Relaxed surfaces of CaNi5 (P6/mmm)

Miller indices refer to the conventional cell with roughly a = 4.9 Å, c = 3.9 Å. A slab's termination, or an adsorbate's site, needn't be the most stable one. Unless it was free, the lattice is the bulk crystal's, which may come from another functional.

A (10-10) slab (3 Ca and 15 Ni atoms, net moment 8.8 μB), relaxed in r2SCAN with the first 9 atoms held:
18
Lattice="3.8867 0 0 0 4.8849 0 0 0 26.3011" pbc="T T F"
Ca 0 0 6.213
Ni 1.943 2.442 6.363
Ni 0 2.442 7.668
Ni 1.943 1.207 8.37
Ni 1.943 3.678 8.37
Ni 0 0 9.053
Ni 1.943 0 10.49
Ca 0 2.442 10.49
Ni 0 0 11.901
Ni 1.943 1.223 12.612
Ni 1.943 3.662 12.612
Ni 0 2.442 13.31
Ca 0 0 14.698
Ni 1.943 2.442 14.762
Ni 0 2.442 16.424
Ni 1.943 1.191 16.792
Ni 1.943 3.694 16.792
Ni 0 0 17.36

A (10-10) slab with H added as an adsorbate (6 Ca, 1 H and 30 Ni atoms, net moment 17.5 μB), relaxed in r2SCAN with the first 20 atoms held:
37
Lattice="3.8867 4.8849 0 -3.8867 4.8849 0 0 0 26.3011" pbc="T T F"
Ni 0 0 6.443
Ni 0 4.885 6.443
Ni -1.943 3.694 7.013
Ni 1.943 3.694 7.013
Ni -1.943 6.076 7.013
Ni 1.943 6.076 7.013
Ni 0 2.442 7.38
Ni 0 7.327 7.38
Ni -1.943 2.442 9.044
Ni 1.943 2.442 9.044
Ca 0 0 9.106
Ca 0 4.885 9.106
Ni 0 2.442 10.49
Ni 0 7.327 10.49
Ni -1.943 3.664 11.195
Ni 1.943 3.664 11.195
Ni -1.943 6.106 11.195
Ni 1.943 6.106 11.195
Ni 0 0 11.901
Ni 0 4.885 11.901
Ca -0.009 2.438 13.302
Ni -1.943 4.892 13.312
Ni 1.943 4.876 13.319
Ca 0.009 7.323 13.302
Ni 0.007 4.885 14.756
Ni 3.88 4.885 14.756
Ni -1.943 3.649 15.387
Ni 1.944 3.672 15.423
Ni -1.943 6.075 15.423
Ni 1.944 6.075 15.527
Ni 0.011 2.42 16.108
Ni -0.011 7.305 16.108
Ni 1.944 2.457 17.417
Ni -1.943 2.591 17.475
Ca -3.824 4.843 17.614
Ca -0.062 4.842 17.614
H -1.943 3.673 18.627

A (10-10) slab with S added as an adsorbate (6 Ca, 30 Ni and 1 S atoms, net moment 17.1 μB), relaxed in r2SCAN with the first 20 atoms held:
37
Lattice="3.8867 4.8849 0 -3.8867 4.8849 0 0 0 26.3011" pbc="T T F"
Ni 0 0 6.443
Ni 0 4.885 6.443
Ni -1.943 3.694 7.013
Ni 1.943 3.694 7.013
Ni -1.943 6.076 7.013
Ni 1.943 6.076 7.013
Ni 0 2.442 7.38
Ni 0 7.327 7.38
Ni -1.943 2.442 9.044
Ni 1.943 2.442 9.044
Ca 0 0 9.106
Ca 0 4.885 9.106
Ni 0 2.442 10.49
Ni 0 7.327 10.49
Ni -1.943 3.664 11.195
Ni 1.943 3.664 11.195
Ni -1.943 6.106 11.195
Ni 1.943 6.106 11.195
Ni 0 0 11.901
Ni 0 4.885 11.901
Ca 0 2.442 13.255
Ni -1.943 4.885 13.319
Ni 1.943 4.885 13.319
Ca 0 7.327 13.334
Ni 0 0.059 14.758
Ni 0 4.826 14.758
Ni -1.984 3.676 15.434
Ni 1.984 3.676 15.434
Ni -1.903 6.094 15.434
Ni 1.903 6.094 15.434
Ni 0 2.442 15.948
Ni 0 7.327 16.204
Ni -1.777 2.442 17.473
Ni 1.777 2.442 17.473
Ca 0 4.973 17.612
Ca 0 9.681 17.612
S 0 2.442 18.775
